Relaxed structures from a DFT study of Au on Mo's site in free-standing monolayer 2H-MoTe2

They can include metastable forms and reference structures, such as a clean host or a free molecule. Learned potentials proposed many of the starting structures, and made any amorphous part.

A slab (AuMo35Te72, net moment 1 μB), relaxed in HSE06:
108
Lattice="21.0747 0 0 -10.5374 18.2512 0 0 0 20" pbc="T T F"
Te -1.772 5.182 8.107
Te 1.773 5.182 8.107
Te 3.539 2.015 8.23
Te 7.041 2.012 8.22
Te 10.538 2.028 8.207
Te 14.034 2.012 8.22
Te 17.536 2.015 8.23
Te 0 2.19 8.208
Te 5.272 5.084 8.213
Te 8.782 5.068 8.22
Te 12.293 5.068 8.22
Te 15.803 5.084 8.213
Te -3.526 8.144 8.203
Te 3.526 8.144 8.203
Te 7.035 8.118 8.214
Te 10.538 8.115 8.233
Te 14.04 8.118 8.214
Te 0 8.151 8.21
Te -5.267 11.149 8.228
Te 5.267 11.149 8.228
Te -1.753 11.166 8.206
Te 1.753 11.166 8.206
Te -6.982 14.165 8.223
Te -3.498 14.181 8.245
Te 0 14.189 8.212
Te 3.498 14.181 8.245
Te 6.982 14.165 8.223
Te -5.181 17.18 8.164
Te -1.735 17.229 8.219
Te 1.735 17.229 8.219
Te 5.181 17.18 8.164
Te 8.784 11.16 8.252
Te 12.291 11.16 8.252
Te 10.538 14.212 8.322
Te -8.658 17.223 8.351
Te 8.658 17.222 8.351
Mo -1.804 3.239 9.93
Mo 1.805 3.239 9.93
Mo 10.538 0.009 10.006
Mo 8.791 3.032 10.003
Mo 12.284 3.032 10.003
Mo 5.298 3.054 9.991
Mo 15.777 3.054 9.991
Mo -3.489 6.119 9.983
Mo 0 6.091 9.962
Mo 3.489 6.119 9.983
Mo 7.025 6.097 10
Mo 10.538 6.08 10.008
Mo 14.05 6.097 10
Mo -1.768 9.15 9.994
Mo 1.768 9.15 9.994
Mo 5.279 9.122 10.008
Mo 8.774 9.122 10.021
Mo 12.301 9.122 10.021
Mo 15.796 9.122 10.008
Mo -3.499 12.146 10.015
Mo 3.499 12.146 10.015
Mo -7 12.161 10.034
Mo 0 12.168 10.006
Mo 7.001 12.161 10.034
Mo -5.253 15.199 10.035
Mo -1.731 15.205 10.013
Mo 1.732 15.205 10.013
Mo 5.254 15.199 10.035
Mo -6.769 18.207 10.037
Mo -3.493 18.217 10.011
Mo 3.493 18.217 10.011
Mo 6.77 18.207 10.037
Mo 10.538 12.149 10.054
Mo -8.648 15.113 10.085
Mo 8.648 15.113 10.085
Au 10.537 17.557 10.19
Te 0 1.949 11.485
Te 3.497 2.067 11.74
Te 17.578 2.067 11.74
Te 7.03 2.025 11.784
Te 10.538 2.032 11.801
Te 14.046 2.025 11.784
Te -1.744 5.127 11.808
Te 1.744 5.127 11.808
Te 5.256 5.082 11.77
Te 8.776 5.066 11.787
Te 12.299 5.066 11.787
Te 15.819 5.082 11.77
Te -3.51 8.12 11.787
Te 0 8.119 11.756
Te 3.51 8.12 11.787
Te 7.022 8.102 11.805
Te 10.538 8.1 11.8
Te 14.053 8.102 11.805
Te -5.247 11.127 11.809
Te -1.744 11.147 11.803
Te 1.744 11.147 11.803
Te 5.247 11.127 11.809
Te 8.767 11.134 11.82
Te 12.308 11.134 11.82
Te -3.477 14.173 11.797
Te 0 14.182 11.809
Te 3.477 14.173 11.797
Te 10.538 14.18 11.834
Te -1.728 17.234 11.8
Te 1.729 17.234 11.8
Te -6.934 14.126 11.878
Te 6.935 14.126 11.878
Te -8.526 17.162 11.869
Te -5.151 17.192 11.893
Te 5.151 17.192 11.893
Te 8.526 17.162 11.87

A slab (AuMo35Te72, net moment 1 μB), relaxed in HSE06:
108
Lattice="21.0747 0 0 -10.5374 18.2512 0 0 0 20" pbc="T T F"
Te 6.911 14.116 8.087
Te 5.138 17.176 8.083
Te 10.527 2.034 8.224
Te 14.041 2.019 8.219
Te 1.757 5.12 8.241
Te 8.778 5.068 8.24
Te 12.296 5.069 8.234
Te 15.814 5.086 8.227
Te -1.751 5.189 8.155
Te -3.516 8.134 8.232
Te 0.006 8.139 8.249
Te 3.514 8.115 8.234
Te 7.025 8.1 8.224
Te 10.538 8.114 8.234
Te 14.047 8.111 8.213
Te -5.252 11.141 8.233
Te 1.742 11.15 8.216
Te 5.248 11.122 8.217
Te -1.75 11.158 8.22
Te 8.77 11.151 8.22
Te 12.311 11.152 8.229
Te -6.923 14.142 8.161
Te -0.011 14.186 8.216
Te 3.469 14.171 8.222
Te 8.606 17.134 8.205
Te -5.223 17.214 8.244
Te -1.753 17.237 8.236
Te 1.717 17.235 8.218
Te 3.506 2.024 8.314
Te 7.02 2.027 8.262
Te 17.592 2.036 8.273
Te 5.265 5.066 8.261
Te -3.487 14.188 8.25
Te 10.559 14.217 8.279
Te -8.699 17.134 8.349
Te -0.054 2.146 8.352
Mo 8.554 15.033 9.943
Mo 6.762 18.138 9.932
Mo 10.53 0.012 10.019
Mo 8.79 3.041 10.03
Mo 12.287 3.027 10.011
Mo 15.776 3.058 10
Mo -1.803 3.325 10.046
Mo -3.49 6.11 10.019
Mo -0.016 6.117 10.042
Mo 3.507 6.114 10.041
Mo 7.028 6.092 10.03
Mo 10.538 6.084 10.018
Mo 14.058 6.098 10.012
Mo 1.769 9.149 10.024
Mo 5.275 9.113 10.017
Mo 8.765 9.128 10.011
Mo 12.31 9.124 10.013
Mo 15.792 9.119 10.015
Mo -1.76 9.153 10.021
Mo 3.495 12.142 10.004
Mo 10.536 12.133 10.003
Mo -6.993 12.173 10.021
Mo -3.491 12.151 10.022
Mo -0.001 12.167 10.016
Mo 6.986 12.18 9.994
Mo -5.247 15.179 10.044
Mo -1.73 15.209 10.025
Mo 1.725 15.207 10.005
Mo 5.26 15.205 9.971
Mo -3.489 18.232 10.043
Mo 3.504 18.211 9.994
Mo 5.283 3.05 10.06
Mo 1.784 3.183 10.088
Mo -8.566 15.035 10.051
Mo -6.89 18.205 10.089
Au 0.587 0.336 10.183
Te 8.841 17.268 11.448
Te 17.567 1.974 11.71
Te 10.497 14.221 11.719
Te 3.532 2.04 11.849
Te 7.047 2.027 11.827
Te 10.547 2.031 11.816
Te 14.051 2.007 11.784
Te 5.277 5.09 11.826
Te 8.79 5.075 11.812
Te 12.302 5.065 11.793
Te 15.809 5.07 11.793
Te -3.524 8.137 11.803
Te 3.522 8.141 11.821
Te 7.032 8.118 11.815
Te 10.537 8.12 11.794
Te 14.045 8.108 11.812
Te 0.003 8.159 11.809
Te -5.253 11.13 11.805
Te 5.26 11.146 11.794
Te -1.745 11.16 11.82
Te 1.755 11.166 11.814
Te 8.762 11.164 11.785
Te 12.295 11.153 11.795
Te -3.469 14.174 11.811
Te 0.01 14.188 11.814
Te 3.499 14.188 11.764
Te -1.726 17.231 11.822
Te 1.747 17.233 11.794
Te 5.208 17.179 11.845
Te -0.061 2.279 11.871
Te -1.778 5.211 11.917
Te 1.766 5.175 11.872
Te -6.914 14.107 11.916
Te 6.94 14.169 11.85
Te -8.594 17.06 11.874
Te -5.172 17.194 11.873

A slab (AuMo35Te72, net moment 3 μB), relaxed in HSE06:
108
Lattice="21.0747 0 0 -10.5374 18.2512 0 0 0 20" pbc="T T F"
Te 6.927 14.115 8.103
Te 5.167 17.183 8.084
Te 10.531 2.033 8.216
Te 14.05 2.02 8.216
Te 1.761 5.129 8.237
Te 8.779 5.066 8.237
Te 12.301 5.066 8.229
Te 15.82 5.084 8.224
Te -1.747 5.188 8.162
Te -3.514 8.134 8.23
Te 0.006 8.141 8.246
Te 3.514 8.118 8.233
Te 7.023 8.096 8.22
Te 10.54 8.106 8.223
Te 14.052 8.106 8.21
Te -5.252 11.14 8.22
Te 5.244 11.121 8.203
Te 8.765 11.138 8.217
Te 12.317 11.14 8.222
Te -1.751 11.161 8.216
Te 1.742 11.153 8.212
Te -6.935 14.149 8.161
Te -3.496 14.194 8.248
Te -0.01 14.19 8.208
Te 3.479 14.173 8.218
Te 10.564 14.165 8.224
Te 8.644 17.145 8.204
Te -5.233 17.221 8.23
Te -1.754 17.24 8.231
Te 1.728 17.236 8.214
Te 3.499 2.022 8.322
Te 7.018 2.029 8.258
Te 17.597 2.037 8.274
Te 5.263 5.065 8.256
Te -0.045 2.157 8.356
Te -8.722 17.136 8.351
Mo 8.628 15.042 9.921
Mo 6.79 18.146 9.943
Mo 10.533 0.016 10.011
Mo 8.794 3.036 10.025
Mo 12.29 3.024 10.005
Mo 15.783 3.059 10
Mo -3.489 6.11 10.019
Mo -0.009 6.121 10.043
Mo 3.51 6.115 10.04
Mo 7.024 6.087 10.026
Mo 10.542 6.082 10.012
Mo 14.064 6.094 10.009
Mo 5.275 9.12 10.013
Mo 8.77 9.113 10.004
Mo 12.309 9.113 10.006
Mo 15.794 9.123 10.01
Mo -1.759 9.156 10.018
Mo 1.767 9.152 10.021
Mo 3.5 12.14 9.998
Mo 10.54 12.128 9.99
Mo -6.986 12.169 10.011
Mo -3.499 12.15 10.015
Mo -0.002 12.174 10.011
Mo 6.974 12.165 9.986
Mo -8.621 15.007 10.034
Mo -5.261 15.203 10.035
Mo -1.73 15.211 10.017
Mo 1.729 15.206 9.998
Mo 5.267 15.216 9.965
Mo -3.5 18.233 10.036
Mo 3.519 18.212 9.987
Mo 5.283 3.053 10.058
Mo 1.779 3.202 10.092
Mo -1.804 3.32 10.052
Mo -6.899 18.189 10.085
Au 0.589 0.351 10.191
Te 8.859 17.283 11.463
Te 17.567 1.982 11.723
Te 10.495 14.18 11.737
Te 3.529 2.033 11.841
Te 7.048 2.026 11.821
Te 10.55 2.029 11.812
Te 14.055 2.004 11.779
Te 5.278 5.09 11.826
Te 8.792 5.073 11.805
Te 12.304 5.062 11.788
Te 15.811 5.07 11.794
Te -3.524 8.141 11.8
Te 3.524 8.147 11.816
Te 7.032 8.116 11.808
Te 10.539 8.114 11.791
Te 14.047 8.106 11.806
Te 0.003 8.166 11.809
Te -5.255 11.134 11.802
Te 5.258 11.148 11.795
Te 12.298 11.147 11.783
Te -1.747 11.167 11.813
Te 1.754 11.172 11.808
Te 8.761 11.154 11.771
Te -3.481 14.181 11.797
Te 0.01 14.193 11.809
Te 3.508 14.19 11.756
Te 6.969 14.176 11.811
Te -1.727 17.234 11.811
Te 1.754 17.234 11.783
Te 5.219 17.182 11.844
Te -0.053 2.296 11.878
Te -1.774 5.216 11.916
Te 1.772 5.19 11.879
Te -6.934 14.117 11.893
Te -8.603 17.048 11.869
Te -5.179 17.198 11.874

A slab (AuMo35Te72, net moment 5 μB), relaxed in HSE06:
108
Lattice="21.0747 0 0 -10.5374 18.2512 0 0 0 20" pbc="T T F"
Te -1.751 5.192 8.148
Te -6.916 14.139 8.148
Te 6.91 14.118 8.089
Te 5.144 17.177 8.09
Te 7.021 2.026 8.249
Te 10.529 2.034 8.215
Te 14.041 2.02 8.213
Te 1.758 5.132 8.218
Te 5.265 5.067 8.249
Te 8.779 5.068 8.233
Te 12.297 5.07 8.227
Te 15.814 5.086 8.223
Te -3.518 8.134 8.224
Te 0.005 8.14 8.242
Te 3.514 8.115 8.229
Te 7.026 8.101 8.215
Te 10.539 8.115 8.226
Te 14.048 8.11 8.207
Te -5.252 11.138 8.224
Te 1.741 11.149 8.208
Te 5.246 11.123 8.21
Te -1.751 11.156 8.213
Te 8.77 11.15 8.213
Te 12.312 11.152 8.222
Te -3.485 14.185 8.242
Te -0.012 14.184 8.208
Te 3.465 14.168 8.211
Te 8.608 17.138 8.209
Te -5.214 17.208 8.219
Te -1.753 17.238 8.229
Te 1.719 17.233 8.21
Te 3.499 2.02 8.316
Te 17.586 2.036 8.269
Te -0.057 2.156 8.342
Te 10.556 14.212 8.269
Te -8.698 17.124 8.341
Mo 8.563 15.043 9.939
Mo 6.772 18.146 9.939
Mo 10.529 0.013 10.01
Mo 8.789 3.038 10.021
Mo 12.286 3.028 10.004
Mo 5.289 3.054 10.048
Mo 15.774 3.06 9.996
Mo -1.814 3.331 10.04
Mo -3.49 6.113 10.013
Mo -0.007 6.116 10.034
Mo 3.504 6.106 10.032
Mo 7.025 6.093 10.021
Mo 10.539 6.085 10.01
Mo 14.058 6.099 10.007
Mo 1.767 9.149 10.016
Mo 5.276 9.112 10.01
Mo 8.765 9.126 10.004
Mo 12.311 9.125 10.006
Mo 15.793 9.118 10.009
Mo -1.763 9.152 10.015
Mo -3.493 12.149 10.015
Mo 3.491 12.142 9.997
Mo 10.537 12.131 9.996
Mo -6.989 12.173 10.013
Mo -0.003 12.166 10.009
Mo 6.985 12.174 9.987
Mo -8.56 15.015 10.04
Mo -5.244 15.187 10.034
Mo -1.731 15.207 10.017
Mo 1.724 15.203 9.997
Mo 5.243 15.195 9.967
Mo -3.497 18.233 10.032
Mo 3.498 18.213 9.987
Mo 1.768 3.212 10.073
Mo -6.872 18.176 10.073
Au 0.589 0.339 10.162
Te 8.808 17.253 11.461
Te 17.562 1.982 11.714
Te 10.498 14.219 11.714
Te 3.522 2.033 11.818
Te 7.046 2.026 11.818
Te 10.546 2.031 11.808
Te 14.049 2.007 11.778
Te 5.277 5.089 11.818
Te 8.79 5.075 11.802
Te 12.301 5.066 11.787
Te 15.808 5.072 11.788
Te -3.525 8.138 11.799
Te 3.523 8.138 11.81
Te 7.032 8.118 11.808
Te 10.537 8.12 11.787
Te 14.045 8.109 11.806
Te 0.002 8.16 11.802
Te -5.252 11.13 11.799
Te 5.258 11.146 11.786
Te -1.746 11.159 11.813
Te 1.752 11.164 11.807
Te 8.762 11.163 11.778
Te 12.296 11.155 11.788
Te -3.47 14.173 11.802
Te 0.008 14.187 11.807
Te 3.491 14.183 11.764
Te 6.939 14.164 11.837
Te -1.728 17.233 11.81
Te 1.744 17.232 11.786
Te 5.199 17.179 11.837
Te -0.064 2.278 11.855
Te -1.774 5.215 11.911
Te 1.766 5.181 11.874
Te -6.909 14.107 11.91
Te -8.596 17.057 11.856
Te -5.168 17.19 11.874

A slab (AuMo35Te72, net moment 3 μB), relaxed in HSE06:
108
Lattice="21.0747 0 0 -10.5374 18.2512 0 0 0 20" pbc="T T F"
Te -1.748 5.195 8.148
Te -6.912 14.14 8.148
Te 6.906 14.111 8.082
Te 5.136 17.176 8.082
Te 10.528 2.035 8.216
Te 14.042 2.022 8.211
Te 1.757 5.129 8.224
Te 8.779 5.068 8.235
Te 12.298 5.071 8.227
Te 15.816 5.088 8.223
Te -3.516 8.134 8.226
Te 0.006 8.139 8.246
Te 3.515 8.113 8.23
Te 7.026 8.1 8.216
Te 10.54 8.115 8.227
Te 14.049 8.111 8.207
Te -5.251 11.139 8.226
Te 1.74 11.148 8.208
Te 5.246 11.12 8.21
Te 8.772 11.15 8.211
Te -1.751 11.156 8.214
Te 12.314 11.153 8.223
Te -3.485 14.187 8.246
Te -0.013 14.184 8.208
Te 3.461 14.166 8.206
Te 8.589 17.126 8.188
Te -5.216 17.208 8.224
Te -1.754 17.238 8.23
Te 1.716 17.234 8.21
Te 3.496 2.018 8.328
Te 7.019 2.027 8.254
Te 17.59 2.04 8.267
Te 5.265 5.065 8.254
Te 10.562 14.214 8.267
Te -0.058 2.15 8.356
Te -8.703 17.126 8.355
Mo 8.561 15.045 9.927
Mo 6.773 18.142 9.927
Mo 10.529 0.014 10.01
Mo 8.79 3.038 10.023
Mo 12.287 3.028 10.003
Mo 15.775 3.06 9.994
Mo -1.814 3.34 10.042
Mo -3.487 6.113 10.015
Mo -0.006 6.116 10.039
Mo 3.504 6.107 10.036
Mo 7.026 6.093 10.023
Mo 10.54 6.085 10.011
Mo 14.059 6.1 10.007
Mo 1.769 9.149 10.018
Mo 5.277 9.111 10.01
Mo 8.766 9.127 10.003
Mo 12.312 9.126 10.007
Mo 15.794 9.118 10.01
Mo -1.762 9.153 10.017
Mo -3.492 12.149 10.017
Mo 3.491 12.143 9.995
Mo 10.537 12.131 9.994
Mo -6.987 12.175 10.015
Mo -0.002 12.166 10.009
Mo 6.986 12.174 9.984
Mo -8.551 15.01 10.042
Mo -5.243 15.188 10.039
Mo -1.729 15.209 10.018
Mo 1.724 15.203 9.995
Mo 5.241 15.194 9.96
Mo -3.496 18.233 10.036
Mo 3.498 18.215 9.984
Mo 5.288 3.053 10.055
Mo 1.768 3.215 10.084
Mo -6.869 18.174 10.084
Au 0.584 0.336 10.184
Te 8.816 17.257 11.454
Te 17.564 1.976 11.707
Te 10.494 14.224 11.707
Te 3.523 2.034 11.829
Te 7.048 2.026 11.822
Te 10.548 2.032 11.809
Te 14.05 2.007 11.777
Te 5.278 5.091 11.821
Te 8.791 5.076 11.804
Te 12.303 5.066 11.787
Te 15.81 5.071 11.788
Te -3.525 8.138 11.801
Te 3.524 8.141 11.813
Te 7.033 8.119 11.809
Te 10.538 8.122 11.787
Te 14.045 8.109 11.807
Te 0.004 8.162 11.804
Te -5.252 11.13 11.8
Te 5.259 11.147 11.784
Te -1.744 11.16 11.815
Te 1.754 11.166 11.807
Te 8.763 11.165 11.777
Te 12.296 11.157 11.787
Te -3.467 14.173 11.804
Te 0.01 14.187 11.807
Te 3.493 14.184 11.76
Te 6.94 14.167 11.829
Te -1.725 17.233 11.813
Te 1.746 17.232 11.784
Te 5.202 17.178 11.829
Te -0.065 2.284 11.861
Te -1.774 5.217 11.918
Te 1.768 5.186 11.881
Te -6.906 14.106 11.918
Te -8.591 17.053 11.862
Te -5.161 17.189 11.882

A slab (AuMo35Te72, charge -1, net moment 2 μB), relaxed in r2SCAN+rVV10:
108
Lattice="21.2375 0 0 -10.6187 18.3922 0 0 0 20" pbc="T T F"
Te -1.775 5.214 8.123
Te 1.785 5.206 8.145
Te -6.99 14.248 8.124
Te -5.218 17.336 8.146
Te 7.099 2.038 8.201
Te 10.629 2.043 8.201
Te 14.16 2.023 8.222
Te 17.696 2.017 8.249
Te 3.561 2.056 8.202
Te -0.04 2.25 8.182
Te 5.315 5.128 8.201
Te 8.857 5.113 8.206
Te 12.398 5.106 8.212
Te 15.936 5.11 8.216
Te -3.546 8.193 8.204
Te 0.003 8.208 8.212
Te 3.547 8.203 8.194
Te 7.084 8.183 8.2
Te 10.621 8.184 8.212
Te 14.157 8.174 8.2
Te -5.296 11.224 8.204
Te -1.763 11.244 8.193
Te 1.762 11.249 8.197
Te 5.292 11.234 8.205
Te 12.394 11.246 8.216
Te 8.832 11.251 8.222
Te -3.509 14.29 8.212
Te 0.004 14.294 8.197
Te 3.52 14.294 8.229
Te 7.007 14.275 8.167
Te 10.595 14.316 8.249
Te -8.691 17.233 8.184
Te 5.247 17.323 8.167
Te -1.741 17.362 8.195
Te 1.756 17.358 8.205
Te 8.853 17.374 8.45
Au 0.686 0.397 9.918
Mo 10.62 0.001 10
Mo 5.33 3.078 9.98
Mo 8.864 3.063 9.994
Mo 12.387 3.057 10.003
Mo 15.916 3.071 10.006
Mo 1.824 3.244 9.965
Mo -1.849 3.293 9.985
Mo 0 6.148 9.987
Mo 7.084 6.145 9.993
Mo 10.625 6.134 9.999
Mo 14.166 6.142 10.001
Mo -3.512 6.157 9.998
Mo 3.528 6.172 9.988
Mo -1.778 9.22 9.997
Mo 1.782 9.221 9.997
Mo 5.311 9.197 10
Mo 8.841 9.199 10.002
Mo 12.402 9.197 10.001
Mo 15.923 9.193 10
Mo -3.522 12.242 9.998
Mo 3.52 12.24 10.006
Mo 10.618 12.248 10.006
Mo -7.042 12.272 9.998
Mo -0.005 12.259 10.001
Mo 7.028 12.264 10.01
Mo -8.691 15.144 9.986
Mo 8.694 15.183 10.033
Mo -5.294 15.318 9.988
Mo -1.742 15.325 9.997
Mo 1.741 15.321 10.007
Mo 5.292 15.317 10.02
Mo -6.899 18.35 9.966
Mo 3.516 18.346 10.011
Mo 6.877 18.33 10.033
Mo -3.51 18.362 9.989
Te 3.549 2.049 11.737
Te -0.037 2.185 11.718
Te -8.746 17.268 11.718
Te 8.769 17.324 11.694
Te 7.086 2.039 11.773
Te 10.62 2.045 11.797
Te 14.156 2.029 11.791
Te 17.706 2.044 11.768
Te 5.309 5.117 11.773
Te 8.851 5.11 11.785
Te 12.395 5.108 11.789
Te 15.939 5.117 11.787
Te 1.781 5.179 11.815
Te -3.543 8.192 11.794
Te 0.004 8.198 11.775
Te 3.544 8.191 11.795
Te 7.081 8.175 11.796
Te 10.621 8.181 11.789
Te 14.158 8.174 11.802
Te -5.295 11.227 11.794
Te -1.765 11.242 11.805
Te 1.757 11.241 11.806
Te 5.287 11.222 11.806
Te 8.835 11.245 11.791
Te 12.401 11.245 11.787
Te -3.517 14.297 11.776
Te -0.005 14.293 11.806
Te 3.508 14.287 11.794
Te 10.623 14.312 11.768
Te -5.243 17.346 11.816
Te -1.753 17.365 11.796
Te 1.744 17.36 11.806
Te -1.764 5.205 11.856
Te -6.993 14.262 11.857
Te 6.994 14.251 11.877
Te 5.221 17.323 11.877

A slab (AuMo35Te72, charge -1, net moment 2 μB), relaxed in r2SCAN+rVV10:
108
Lattice="21.2375 0 0 -10.6187 18.3922 0 0 0 20" pbc="T T F"
Te 8.644 17.244 8.002
Te 7.012 14.245 8.129
Te 5.194 17.323 8.1
Te 10.614 2.047 8.237
Te 14.166 2.035 8.219
Te 12.4 5.105 8.236
Te 15.953 5.118 8.231
Te -1.746 5.207 8.195
Te -3.536 8.194 8.239
Te 3.539 8.176 8.246
Te 7.077 8.161 8.236
Te 10.625 8.17 8.229
Te 14.165 8.17 8.22
Te -5.294 11.235 8.231
Te -1.77 11.248 8.227
Te 1.752 11.238 8.224
Te 5.284 11.215 8.204
Te 8.84 11.23 8.215
Te 12.413 11.237 8.238
Te -7.01 14.283 8.212
Te -0.019 14.302 8.224
Te 3.498 14.28 8.205
Te 10.653 14.291 8.22
Te 1.738 17.366 8.221
Te 7.062 2.044 8.292
Te 17.764 2.048 8.261
Te 1.77 5.139 8.282
Te 5.299 5.095 8.288
Te 8.846 5.103 8.252
Te 0.008 8.195 8.265
Te -3.537 14.312 8.273
Te -5.306 17.367 8.28
Te -1.779 17.376 8.253
Te 3.511 2.03 8.386
Te -0.043 2.088 8.453
Te -8.879 17.305 8.466
Mo 8.759 15.213 9.918
Mo 6.924 18.269 9.895
Mo 10.616 0.006 10.034
Mo 12.398 3.052 10.021
Mo 15.927 3.068 10.003
Mo 7.083 6.136 10.049
Mo 10.628 6.131 10.027
Mo 14.179 6.137 10.021
Mo -3.513 6.156 10.035
Mo -1.773 9.228 10.037
Mo 1.781 9.223 10.041
Mo 5.309 9.202 10.027
Mo 8.849 9.191 10.016
Mo 12.404 9.185 10.02
Mo 15.922 9.198 10.025
Mo -3.527 12.245 10.037
Mo 3.526 12.245 10.008
Mo 7.033 12.244 9.994
Mo 10.614 12.243 10.003
Mo -7.037 12.266 10.034
Mo -0.008 12.266 10.028
Mo -1.749 15.33 10.044
Mo 1.748 15.318 10.011
Mo 5.284 15.325 9.958
Mo 3.53 18.362 10.001
Mo 5.322 3.075 10.109
Mo 8.864 3.063 10.052
Mo -1.806 3.322 10.092
Mo -0.008 6.169 10.079
Mo 3.537 6.171 10.072
Mo -8.735 15.134 10.082
Mo -5.306 15.325 10.079
Mo -3.526 18.373 10.075
Mo 1.802 3.226 10.172
Mo -6.959 18.337 10.167
Au 0.622 0.377 10.362
Te 8.963 17.416 11.49
Te 17.721 1.952 11.725
Te 10.645 2.044 11.833
Te 14.181 2.022 11.799
Te 8.867 5.118 11.833
Te 12.407 5.103 11.809
Te 15.941 5.093 11.808
Te -3.551 8.203 11.822
Te 0.002 8.237 11.839
Te 3.555 8.224 11.846
Te 7.089 8.192 11.824
Te 10.624 8.181 11.812
Te 14.16 8.168 11.822
Te -5.296 11.22 11.83
Te 5.3 11.249 11.814
Te 8.831 11.246 11.791
Te 12.386 11.239 11.801
Te -1.761 11.253 11.84
Te 1.771 11.265 11.826
Te -3.507 14.286 11.834
Te 0.015 14.302 11.831
Te 3.542 14.303 11.779
Te 7.045 14.3 11.779
Te 10.554 14.297 11.779
Te 5.299 17.325 11.807
Te -1.734 17.365 11.849
Te 1.778 17.361 11.809
Te 7.114 2.043 11.864
Te 3.569 2.059 11.921
Te 5.324 5.143 11.865
Te -1.793 5.255 11.944
Te 1.792 5.252 11.93
Te -7.004 14.228 11.923
Te -5.208 17.33 11.933
Te -0.045 2.356 11.998
Te -8.644 17.166 11.998

A slab (AuMo35Te72, charge -1, net moment 4 μB), relaxed in r2SCAN+rVV10:
108
Lattice="21.2375 0 0 -10.6187 18.3922 0 0 0 20" pbc="T T F"
Te -0.061 2.337 7.993
Te -1.797 5.257 8.032
Te -6.965 14.208 8.032
Te -8.626 17.171 7.994
Te 7.117 2.043 8.117
Te 3.566 2.059 8.061
Te 5.328 5.142 8.117
Te 8.871 5.122 8.149
Te 1.785 5.239 8.051
Te 0.001 8.232 8.144
Te 3.554 8.215 8.134
Te -1.759 11.246 8.142
Te -3.49 14.277 8.144
Te -5.19 17.318 8.051
Te -1.727 17.363 8.134
Te 10.646 2.046 8.156
Te 14.176 2.021 8.193
Te 12.407 5.106 8.18
Te 15.936 5.095 8.184
Te -3.554 8.199 8.162
Te 7.095 8.197 8.156
Te 10.625 8.192 8.18
Te 14.156 8.173 8.164
Te -5.295 11.215 8.162
Te 5.302 11.249 8.181
Te 1.77 11.258 8.155
Te 8.838 11.266 8.193
Te 12.38 11.254 8.184
Te 0.016 14.296 8.155
Te 3.527 14.298 8.205
Te 7.018 14.305 8.192
Te 5.279 17.318 8.192
Te 1.774 17.36 8.181
Te 17.713 1.951 8.275
Te 10.546 14.364 8.275
Te 8.923 17.413 8.509
Au 0.605 0.35 9.63
Mo 1.789 3.214 9.812
Mo -6.941 18.335 9.813
Mo 5.325 3.074 9.872
Mo 8.862 3.068 9.932
Mo -1.812 3.344 9.895
Mo 7.088 6.141 9.932
Mo -0.01 6.163 9.903
Mo 3.536 6.16 9.907
Mo -1.774 9.224 9.947
Mo 1.782 9.216 9.94
Mo -3.518 12.243 9.947
Mo -8.629 15.151 9.896
Mo -5.287 15.302 9.903
Mo -1.746 15.328 9.94
Mo -3.516 18.374 9.907
Mo 10.613 0.004 9.954
Mo 12.396 3.055 9.97
Mo 15.915 3.071 9.99
Mo 10.627 6.135 9.959
Mo 14.174 6.145 9.968
Mo -3.51 6.156 9.952
Mo 5.31 9.189 9.954
Mo 8.844 9.208 9.97
Mo 12.409 9.202 9.968
Mo 15.92 9.191 9.963
Mo 3.514 12.243 9.978
Mo 10.617 12.247 9.99
Mo -7.042 12.275 9.952
Mo -0.008 12.257 9.956
Mo 7.042 12.255 9.996
Mo 1.741 15.314 9.979
Mo 5.259 15.298 10.039
Mo 3.515 18.363 9.996
Mo 8.647 15.23 10.104
Mo 6.895 18.265 10.104
Te -0.056 2.081 11.526
Te -8.846 17.303 11.526
Te 3.511 2.027 11.593
Te 7.063 2.044 11.691
Te 10.609 2.049 11.748
Te 17.761 2.052 11.724
Te 1.768 5.132 11.698
Te 5.301 5.094 11.691
Te 8.845 5.107 11.733
Te -3.536 8.193 11.748
Te 0.009 8.19 11.716
Te 3.538 8.165 11.734
Te 7.079 8.164 11.748
Te -5.292 11.234 11.748
Te -3.522 14.305 11.716
Te 10.657 14.354 11.724
Te -5.291 17.357 11.698
Te -1.778 17.373 11.734
Te 14.16 2.038 11.777
Te 12.397 5.11 11.753
Te 15.951 5.124 11.757
Te -1.745 5.213 11.8
Te 10.624 8.181 11.753
Te 14.162 8.176 11.771
Te -1.768 11.241 11.759
Te 1.748 11.227 11.762
Te 5.281 11.206 11.771
Te 8.845 11.243 11.777
Te 12.412 11.252 11.758
Te -6.977 14.275 11.8
Te -0.022 14.293 11.762
Te 3.474 14.267 11.793
Te 1.726 17.363 11.771
Te 6.959 14.215 11.898
Te 5.172 17.311 11.898
Te 8.607 17.23 12.007
